Relaxed structures: Cmcm ZrSi2(001) on Cmc21 Al4CO4(010)

4 cells of ZrSi2(001) on 2 of Al4CO4(010), with [310] along [001]; the film is strained by −0.4% and −4.2% in the plane and +1.3% along its normal. The learned potential PET-MAD placed the film on the substrate, for up to three pairs of terminations. DFT then relaxed up to 6 Å on each side of the interface, with the rest of the substrate held and the rest of the film rigid, and the same atoms of each slab alone.

The strained slab of Cmcm ZrSi2(001) alone (56 Si and 28 Zr atoms), relaxed in r2SCAN+rVV10:
84
Lattice="0 9.0732 0 -11.4638 0 0 0 0 25.6" pbc="T T F"
Si -5.581 1.322 7.139
Si -8.447 3.59 7.139
Si -11.313 5.859 7.139
Si -2.715 8.127 7.139
Si -8.793 0.045 7.345
Zr -2.891 1.811 7.27
Si -0.195 2.314 7.345
Zr -5.756 4.079 7.27
Si -3.061 4.583 7.345
Zr -8.623 6.347 7.27
Si -5.927 6.851 7.345
Zr -0.025 8.615 7.269
Si -10.231 1.208 9.031
Si -1.633 3.477 9.031
Si -4.499 5.745 9.031
Si -7.365 8.013 9.031
Si -1.871 0.126 9.077
Zr -7.51 1.768 9.058
Si -4.737 2.394 9.077
Zr -10.376 4.037 9.058
Si -7.602 4.662 9.077
Zr -1.778 6.306 9.059
Si -10.468 6.931 9.077
Zr -4.644 8.573 9.058
Si -8.765 0.087 10.947
Si -5.664 1.173 10.935
Si -0.167 2.356 10.947
Si -8.53 3.441 10.935
Si -3.033 4.624 10.947
Si -11.396 5.709 10.935
Si -5.899 6.892 10.947
Si -2.798 7.978 10.935
Zr -2.873 1.822 10.95
Zr -5.739 4.09 10.951
Zr -8.605 6.358 10.951
Zr -0.007 8.627 10.951
Si -1.869 0.129 12.803
Si -10.22 1.224 12.801
Zr -7.524 1.742 12.803
Si -4.734 2.397 12.803
Si -1.622 3.492 12.801
Zr -10.39 4.01 12.803
Si -7.601 4.666 12.803
Si -4.488 5.76 12.801
Zr -1.792 6.278 12.803
Si -10.466 6.934 12.803
Si -7.354 8.029 12.801
Zr -4.658 8.547 12.803
Si -8.758 0.088 14.619
Zr -2.858 1.84 14.632
Si -0.16 2.356 14.619
Zr -5.724 4.108 14.632
Si -3.026 4.624 14.619
Zr -8.59 6.377 14.632
Si -5.892 6.892 14.619
Zr -11.456 8.645 14.632
Si -5.657 1.173 14.657
Si -8.523 3.441 14.657
Si -11.389 5.709 14.657
Si -2.791 7.978 14.657
Si -1.879 0.119 16.517
Si -10.225 1.208 16.546
Zr -7.517 1.753 16.529
Si -4.745 2.387 16.517
Si -1.627 3.476 16.546
Zr -10.383 4.021 16.529
Si -7.611 4.656 16.517
Si -4.493 5.744 16.546
Zr -1.786 6.289 16.529
Si -10.477 6.924 16.517
Si -7.359 8.012 16.546
Zr -4.652 8.558 16.529
Si -8.781 0.049 18.228
Si -0.183 2.317 18.228
Si -3.049 4.586 18.228
Si -5.915 6.854 18.228
Zr -2.882 1.819 18.318
Zr -5.748 4.088 18.318
Zr -8.614 6.356 18.318
Zr -0.016 8.624 18.318
Si -5.569 1.33 18.48
Si -8.435 3.598 18.48
Si -11.301 5.867 18.48
Si -2.703 8.135 18.48
